Orthorhombic SrNi3O4 from first principles

This crystal was derived from SrCu3O4 (Cmmm; itself a constructed crystal) by replacing Cu by Ni.

Method
The geometry is from r2SCAN (our DFT code, 500 eV cutoff) under symmetry constraints. Values from PBEsol (our DFT code) follow a separate relaxation.

Computing times, on virtual CPUs of a shared AMD EPYC server
Method | k-points | One run
r2SCAN (our DFT code) | 8×8×11 | 2.4 min on 1 CPU
r2SCAN (VASP) | 8×8×11 | not given
PBEsol (our DFT code) | 8×8×11 | 85 s on 1 CPU
r2SCAN-L (VASP) | 8×8×11 | not given
r2SCAN+rVV10 (our DFT code) | 8×8×11 | 79 s on 1 CPU
HSE06 (VASP) | 5×5×6 | not given
PBEsol+DMFT (w2dynamics) | 10×8×8 | not given
One run is the wall time to compute the 8-atom cell from scratch, at fixed geometry with those k-points, plus any analysis of its bands, orbitals and charges, which differs between methods. DMFT's k-points and times are for primitive cells, which can have fewer atoms, and one run covers its bands and all the iterations of its loop.

r2SCAN tends to overstate a metal's moments. r2SCAN often misses the gap of magnetic compounds like this one. Bulk SrNi3O4 was computed with parallel spins. At its relaxed geometry under PBEsol, the lower of two antiparallel starts ends within 15 meV per magnetic atom, so the true order is left open. That test may not hold for r2SCAN, which finds much larger moments.

Properties
Property | Method and value
Formation energy (eV/atom) | r2SCAN gives −1.454, PBEsol gives −1.235
Spin moment per atom (μB) | r2SCAN gives 0.25, PBEsol gives 0.21
Volume per atom (Å³) | r2SCAN gives 12.97, PBEsol gives 12.75
Bulk modulus (GPa) | PBEsol gives 91

It has no band gap in r2SCAN, and the states at the Fermi level are mainly Ni d. The machine-learned potential MACE-MPA-0 disagrees on the volume per atom, giving 14.55 Å³. The hybrid HSE06 in our DFT code has no result, as its electronic state failed the program's own checks. The hybrid HSE12s in our DFT code has no result, as its electronic state failed the program's own checks. Dynamical mean-field theory (PBEsol+DMFT in w2dynamics; U = 8.9 eV and J = 0.93 eV on Ni d; a static U of 8 eV on O p) describes the paramagnet at 600 K. Such results depend on U and J, and a gap is typically 0.6 eV off. The paramagnet is an insulator, whose states are 64% Ni d just below the gap and 82% just above. It has a gap of about 1.7 eV and unscreened d moments of up to 1.8 μB.

Stability
At 0 K, PBEsol finds no imaginary vibration at the zone centre.

Structure
The crystal is orthorhombic (Cmmm). Its primitive cell in JSON:
{"lattice_angstrom": [[2.6709, -5.3723, 0.0], [2.6709, 5.3723, 0.0], [0.0, 0.0, 3.6153]], "species": ["O", "O", "O", "O", "Ni", "Ni", "Ni", "Sr"], "fractional": [[0.1227, 0.3848, 0.5], [0.8773, 0.6152, 0.5], [0.3848, 0.1227, 0.5], [0.6152, 0.8773, 0.5], [0.5, 0.5, 0.5], [0.7518, 0.2482, 0.5], [0.2482, 0.7518, 0.5], [0.0, 0.0, 0.0]]}